Tetragonal SrMgCd5 from first principles

This crystal was derived from SrMgAu5 (I-4m2; itself a constructed crystal) by replacing Au by Cd.

We optimised the atoms and lattice with plane-wave r2SCAN in our DFT code, keeping the symmetry. For comparison we relaxed it with PBEsol (our DFT code) and the machine-learned potential PET-MAD-S 1.6.

Computing times, on virtual CPUs of a shared AMD EPYC server
Method | k-points | One run
r2SCAN (our DFT code) | 8×8×8 | 1.7 min on 1 CPU
PBEsol (our DFT code) | 8×8×8 | 81 s on 1 CPU
OFR2 (VASP) | 8×8×8 | not given
r2SCAN+D4 (our DFT code) | 8×8×8 | 82 s on 2 CPUs
HSE06 (our DFT code) | 7×7×7 | 76 s on 8 CPUs
PET-MAD-S 1.6 | n/a | under 1 s on 1 CPU
One run is the wall time to compute the 7-atom cell from scratch, at fixed geometry with those k-points, plus any analysis of its bands, orbitals and charges, which differs between methods.

The resistivity is only the part that phonons cause in a perfect, ordered crystal, by the Boltzmann equation with harmonic phonons and no thermal expansion. In tests, half of 74 compounds measured 1.1 to 2 times r2SCAN's value, or 1.2 to 2.1 times PBEsol's, in part from their defects. A quarter measured more, carbides often several times as much, and a few about a third less than was computed. The mean over directions is the inverse of the mean conductivity, and is near a polycrystal's value. The density of states is a broadened average over interpolated bands, and can be 20% or more from the value at the Fermi level itself.

Formation energy (eV/atom): r2SCAN gives −0.246, PBEsol gives −0.239, PET-MAD-S 1.6 gives −0.255
Volume per atom (Å³): r2SCAN gives 23.73, PBEsol gives 22.96, PET-MAD-S 1.6 gives 23.58
Resistivity from phonons at 300 K (mean over directions), in μΩ cm: r2SCAN gives 13.7, PBEsol gives 12.5
Bulk modulus (GPa): PBEsol gives 49, PET-MAD-S 1.6 gives 46
Density of states at E_F (states/eV per atom): r2SCAN gives 0.30, PBEsol gives 0.31

It has no band gap in r2SCAN. It has none in HSE06 either.

At 0 K, r2SCAN finds no imaginary vibration in a supercell of 56 atoms.

The crystal is tetragonal (I-4m2). Its primitive cell in extended XYZ format, in Å:
7
Lattice="-3.7918 3.7918 2.888 3.7918 -3.7918 2.888 3.7918 3.7918 -2.888" pbc="T T T"
Mg 0 3.792 1.444
Sr 0 0 0
Cd 3.792 0 1.444
Cd 2.338 2.338 0
Cd -1.454 1.454 2.888
Cd 1.454 1.454 2.888
Cd 1.454 -1.454 2.888